Relaxed crystal structures

Ta2SiTe2Se2 (P21/c), relaxed in r2SCAN+rVV10:
{"group": "P2_1/c", "cell": {"a": 7.375, "b": 7.742, "c": 6.161, "beta": 103.25}, "sites": [["Ta", "4e", 0.0029, 0.1618, 0.6048], ["Si", "2a", 0, 0, 0], ["Te", "4e", 0.2707, 0.1063, 0.3495], ["Se", "4e", 0.7683, 0.1106, 0.2126]]}

Ta2SiTe4 (P21/c), relaxed in r2SCAN+rVV10:
{"group": "P2_1/c", "cell": {"a": 7.604, "b": 7.868, "c": 6.351, "beta": 106.18}, "sites": [["Ta", "4e", -0.0004, 0.1611, 0.6039], ["Si", "2a", 0, 0, 0], ["Te", "4e", 0.2585, 0.1114, 0.3625], ["Te", "4e", 0.7405, 0.1112, 0.1896]]}

TiSiTe4 (Cmc21), relaxed in r2SCAN+rVV10:
{"group": "Cmc2_1", "cell": {"a": 3.879, "b": 15.935, "c": 10.754}, "sites": [["Ti", "4a", 0, 0.3434, 0.25], ["Si", "4a", 0, 0.2331, 0.0655], ["Te", "4a", 0, 0.7228, 0.3305], ["Te", "4a", 0, 0.8938, 0.0637], ["Te", "4a", 0, 0.9739, 0.2863], ["Te", "4a", 0, 0.3743, 0.5283]]}

Cs2TiSi2Te6 (C2/m), relaxed in r2SCAN+rVV10:
{"group": "C2/m", "cell": {"a": 14.606, "b": 7.996, "c": 6.943, "beta": 82.14}, "sites": [["Cs", "4i", 0.3428, 0, 0.2397], ["Ti", "2c", 0, 0, 0.5], ["Si", "4i", 0.0752, 0, 0.0315], ["Te", "4i", 0.8377, 0, 0.3034], ["Te", "8j", 0.0882, 0.2458, 0.2506]]}

Zr2Si2Te3Se4 (P-1), relaxed in r2SCAN+rVV10:
{"group": "P-1", "cell": {"a": 7.679, "b": 7.546, "c": 13.567, "alpha": 92.9, "beta": 91.84, "gamma": 120.69}, "sites": [["Zr", "1b", 0, 0, 0.5], ["Zr", "1f", 0.5, 0, 0.5], ["Zr", "1g", 0, 0.5, 0.5], ["Zr", "1h", 0.5, 0.5, 0.5], ["Si", "2i", 0.4882, 0.6955, 0.976], ["Si", "2i", 0.2087, 0.7044, 0.0278], ["Te", "2i", 0.6608, 0.6465, 0.1251], ["Te", "2i", 0.0251, 0.3919, 0.1266], ["Te", "2i", 0.3061, 0.026, 0.1372], ["Se", "2i", 0.1521, 0.3158, 0.384], ["Se", "2i", 0.6519, 0.3167, 0.3836], ["Se", "2i", 0.1504, 0.8148, 0.3837], ["Se", "2i", 0.6512, 0.8173, 0.3846]]}

Zr2Si2Te3S4 (P-1), relaxed in r2SCAN+rVV10:
{"group": "P-1", "cell": {"a": 7.495, "b": 7.362, "c": 13.249, "alpha": 93.37, "beta": 91.97, "gamma": 120.64}, "sites": [["Zr", "1b", 0, 0, 0.5], ["Zr", "1f", 0.5, 0, 0.5], ["Zr", "1g", 0, 0.5, 0.5], ["Zr", "1h", 0.5, 0.5, 0.5], ["Si", "2i", 0.4887, 0.6946, 0.9724], ["Si", "2i", 0.2081, 0.7057, 0.0304], ["Te", "2i", 0.6724, 0.6624, 0.1275], ["Te", "2i", 0.0267, 0.3844, 0.1293], ["Te", "2i", 0.3153, 0.0303, 0.148], ["S", "2i", 0.1512, 0.3143, 0.3914], ["S", "2i", 0.6514, 0.3155, 0.3914], ["S", "2i", 0.1499, 0.8136, 0.3913], ["S", "2i", 0.6507, 0.8156, 0.392]]}

Hf2Si2Te3S4 (P-1), relaxed in r2SCAN+rVV10:
{"group": "P-1", "cell": {"a": 7.42, "b": 7.284, "c": 13.328, "alpha": 93.58, "beta": 91.55, "gamma": 120.63}, "sites": [["Hf", "1b", 0, 0, 0.5], ["Hf", "1f", 0.5, 0, 0.5], ["Hf", "1g", 0, 0.5, 0.5], ["Hf", "1h", 0.5, 0.5, 0.5], ["Si", "2i", 0.489, 0.6941, 0.9712], ["Si", "2i", 0.2074, 0.7058, 0.031], ["Te", "2i", 0.6743, 0.6681, 0.1265], ["Te", "2i", 0.0246, 0.3792, 0.128], ["Te", "2i", 0.3181, 0.031, 0.1502], ["S", "2i", 0.1525, 0.3143, 0.3927], ["S", "2i", 0.6527, 0.3154, 0.3928], ["S", "2i", 0.1513, 0.8137, 0.3927], ["S", "2i", 0.6521, 0.8156, 0.3934]]}

Zr2Si2Te4Se3 (P-1), relaxed in r2SCAN+rVV10:
{"group": "P-1", "cell": {"a": 7.753, "b": 7.613, "c": 13.628, "alpha": 92.52, "beta": 89.83, "gamma": 120.57}, "sites": [["Zr", "1b", 0, 0, 0.5], ["Zr", "1f", 0.5, 0, 0.5], ["Zr", "1g", 0, 0.5, 0.5], ["Zr", "1h", 0.5, 0.5, 0.5], ["Si", "2i", 0.4919, 0.6977, 0.9763], ["Si", "2i", 0.2071, 0.702, 0.0249], ["Te", "2i", 0.6396, 0.6323, 0.126], ["Te", "2i", 0.0196, 0.3899, 0.1251], ["Te", "2i", 0.2845, 0.0143, 0.1317], ["Te", "2i", 0.6612, 0.3212, 0.3621], ["Se", "2i", 0.1635, 0.3244, 0.3865], ["Se", "2i", 0.1622, 0.8219, 0.3866], ["Se", "2i", 0.662, 0.8242, 0.3872]]}
